Trigonal NbGaBr6 from first principles

This crystal was modelled from NbGaF6 (R-3; itself a constructed crystal) by replacing F by Br.

Method
The geometry is from r2SCAN (our DFT code, 500 eV cutoff) under symmetry constraints. Single-point runs followed with the hybrid HSE06 (our DFT code). Values from PBEsol (our DFT code) follow a separate relaxation.

Computing times, on virtual CPUs of a shared AMD EPYC server
Method | k-points | One run
r2SCAN (our DFT code) | 4×4×4 | 26 s on 1 CPU
PBEsol (our DFT code) | 4×4×4 | 17 s on 1 CPU
r2SCAN (our DFT code, second run) | 4×4×4 | 19 s on 1 CPU
TM (VASP) | 4×4×4 | not given
HSE06 (our DFT code) | 3×3×3 | 39 s on 1 CPU
DD-RSH-CAM (our DFT code) | 3×3×3 | 56 s on 1 CPU
One run is the wall time to compute the 8-atom cell from scratch, at fixed geometry with those k-points, plus any analysis of its bands, orbitals and charges, which differs between methods. One run of DD-RSH-CAM (our DFT code) leaves out the run for its permittivity.

An atom moved by 0.9 Å as the cell relaxed, so its bonds may not be those that it was built with. The formation energy's elemental references include the Br2 molecule.

Structure
data_NbGaBr6
_symmetry_space_group_name_H-M 'R-3'
_symmetry_Int_Tables_number 148
_cell_length_a 6.822
_cell_length_b 6.822
_cell_length_c 18.844
_cell_angle_alpha 90
_cell_angle_beta 90
_cell_angle_gamma 120
loop_
_atom_site_label
_atom_site_fract_x
_atom_site_fract_y
_atom_site_fract_z
Br1 0.0433 0.3494 0.2438
Ga1 0 0 0
Nb1 0 0 0.5

Nb has 6 Br at 2.54 Å; Ga has 6 Br at 3.03 Å.

Properties
Property | r2SCAN | HSE06 | PBEsol
Band gap (eV) | 0.78 | 1.21 | 0.31
Formation energy (eV/atom) | −1.023 | n/a | −0.923
Volume per atom (Å³) | 31.65 | n/a | 29.42
Bulk modulus (GPa) | n/a | n/a | 13
Harmonic-mean electron mass (m_e) | 0.535 | n/a | 0.309
Harmonic-mean hole mass (m_e) | n/a | n/a | 0.88

In r2SCAN the gap is indirect; the valence edge is mainly Br p and Ga s; the conduction edge is mainly Nb d. r2SCAN in our DFT code disagrees on the harmonic-mean hole mass, giving 1.31 m_e. Local-orbital PBEsol in the program GPAW disagrees on the harmonic-mean hole mass, giving 1.26 m_e.

Stability
At 0 K, r2SCAN finds a vibration that is very soft or unstable, though PBEsol finds no imaginary vibration at the zone centre.